Relaxed structures: Pm-3m ScF3(100) on Fm-3m LiF(100)

2 cells of ScF3(100) on 4 of LiF(100), with [01-1] along [011]; the film is strained by −1.6% and −1.6% in the plane and +0.4% along its normal. The learned potential PET-MAD placed the film on the substrate, for up to three pairs of terminations. DFT then relaxed up to 6 Å on each side of the interface, with the rest of the substrate held and the rest of the film rigid, and the same atoms of each slab alone.

The interface (66 F, 36 Li and 10 Sc atoms), relaxed in r2SCAN+rVV10:
112
Lattice="5.6093 0 0 0 5.6093 0 0 0 51.2" pbc="T T F"
F 1.407 1.402 6.555
F 4.212 1.402 6.555
Li 0.002 2.803 6.637
Li 2.806 2.803 6.637
F 1.407 4.207 6.555
F 4.212 4.207 6.555
Li 0.002 5.607 6.637
Li 2.806 5.607 6.637
F 0.003 0 8.582
F 2.807 0 8.582
Li 1.407 1.404 8.571
Li 4.211 1.404 8.571
F 0.003 2.804 8.582
F 2.807 2.804 8.582
Li 1.407 4.209 8.571
Li 4.211 4.209 8.571
Li 0 0 10.57
Li 2.805 0 10.57
F 1.402 1.402 10.57
F 4.207 1.402 10.57
Li 0 2.805 10.57
Li 2.805 2.805 10.57
F 1.402 4.207 10.57
F 4.207 4.207 10.57
F 0 0 12.554
F 2.805 0 12.554
Li 1.402 1.402 12.554
Li 4.207 1.402 12.554
F 0 2.805 12.554
F 2.805 2.805 12.554
Li 1.402 4.207 12.554
Li 4.207 4.207 12.554
Li 0 0 14.537
Li 2.805 0 14.537
F 1.402 1.402 14.537
F 4.207 1.402 14.537
Li 0 2.805 14.537
Li 2.805 2.805 14.537
F 1.402 4.207 14.537
F 4.207 4.207 14.537
F 0 0 16.52
F 2.805 0 16.52
Li 1.402 1.402 16.52
Li 4.207 1.402 16.52
F 0 2.805 16.52
F 2.805 2.805 16.52
Li 1.402 4.207 16.52
Li 4.207 4.207 16.52
Li 0 0 18.51
Li 2.804 0 18.512
F 1.406 1.401 18.515
F 4.206 1.402 18.517
Li 0.001 2.807 18.513
Li 2.803 2.807 18.51
F 1.406 4.211 18.51
F 4.206 4.211 18.513
Li 1.413 1.394 20.519
Li 4.198 1.396 20.513
F 0.009 2.817 20.482
F 2.801 2.815 20.505
Li 1.413 4.218 20.51
Li 4.198 4.22 20.518
F 0.008 5.604 20.505
F 2.801 5.605 20.523
Li 5.604 0.011 22.441
Li 2.814 2.8 22.442
Li 5.604 2.801 22.386
F 1.385 1.425 22.512
F 4.238 1.434 22.477
F 4.23 4.191 22.524
Li 2.814 0.012 22.621
F 1.38 4.183 22.609
F 2.957 0.185 24.542
F 4.58 2.209 26.128
Sc 3.317 0.584 26.312
F 1.737 1.881 26.335
F 5.002 5.027 26.292
Sc 0.52 3.42 26.494
F 2.109 4.571 26.731
F 3.356 0.692 28.411
F 0.315 3.32 28.417
Sc 3.264 0.624 30.427
F 1.862 2.026 30.427
F 4.667 2.026 30.427
Sc 0.46 3.429 30.427
F 1.862 4.831 30.427
F 4.667 4.831 30.427
F 3.264 0.624 32.452
F 0.46 3.429 32.452
Sc 3.264 0.624 34.476
F 1.862 2.026 34.476
F 4.667 2.026 34.476
Sc 0.46 3.429 34.476
F 1.862 4.831 34.476
F 4.667 4.831 34.476
F 3.264 0.624 36.5
F 0.46 3.429 36.5
Sc 3.264 0.624 38.524
F 1.862 2.026 38.524
F 4.667 2.026 38.524
Sc 0.46 3.429 38.524
F 1.862 4.831 38.524
F 4.667 4.831 38.524
F 3.287 0.642 40.519
F 0.446 3.421 40.553
Sc 3.261 0.62 42.439
F 1.671 5.076 42.602
F 4.84 1.773 42.708
F 2.099 2.196 42.675
F 4.4 4.636 42.666
Sc 0.455 3.427 42.758
F 0.497 3.5 44.585

The strained slab of Pm-3m ScF3(100) alone (30 F and 10 Sc atoms), relaxed in r2SCAN+rVV10:
40
Lattice="5.6093 0 0 0 5.6093 0 0 0 33.6" pbc="T T F"
F 3.238 0.582 6.724
Sc 3.292 0.63 8.558
F 1.639 1.848 8.643
F 4.507 2.288 8.59
F 4.96 5.039 8.627
F 2.09 4.579 8.695
Sc 0.486 3.438 8.825
F 3.296 0.645 10.718
F 0.444 3.421 10.748
Sc 3.279 0.634 12.751
F 1.877 2.037 12.751
F 4.681 2.037 12.751
Sc 0.474 3.439 12.751
F 1.877 4.841 12.751
F 4.681 4.841 12.751
F 3.279 0.634 14.775
F 0.474 3.439 14.775
Sc 3.279 0.634 16.799
F 1.877 2.037 16.799
F 4.681 2.037 16.799
Sc 0.474 3.439 16.799
F 1.877 4.841 16.799
F 4.681 4.841 16.799
F 3.279 0.634 18.823
F 0.474 3.439 18.823
Sc 3.279 0.634 20.847
F 1.877 2.037 20.847
F 4.681 2.037 20.847
Sc 0.474 3.439 20.847
F 1.877 4.841 20.847
F 4.681 4.841 20.847
F 3.302 0.652 22.843
F 0.461 3.431 22.876
Sc 3.276 0.63 24.762
F 1.685 5.087 24.926
F 4.855 1.784 25.031
F 2.114 2.207 24.998
F 4.414 4.646 24.989
Sc 0.469 3.437 25.081
F 0.511 3.511 26.908
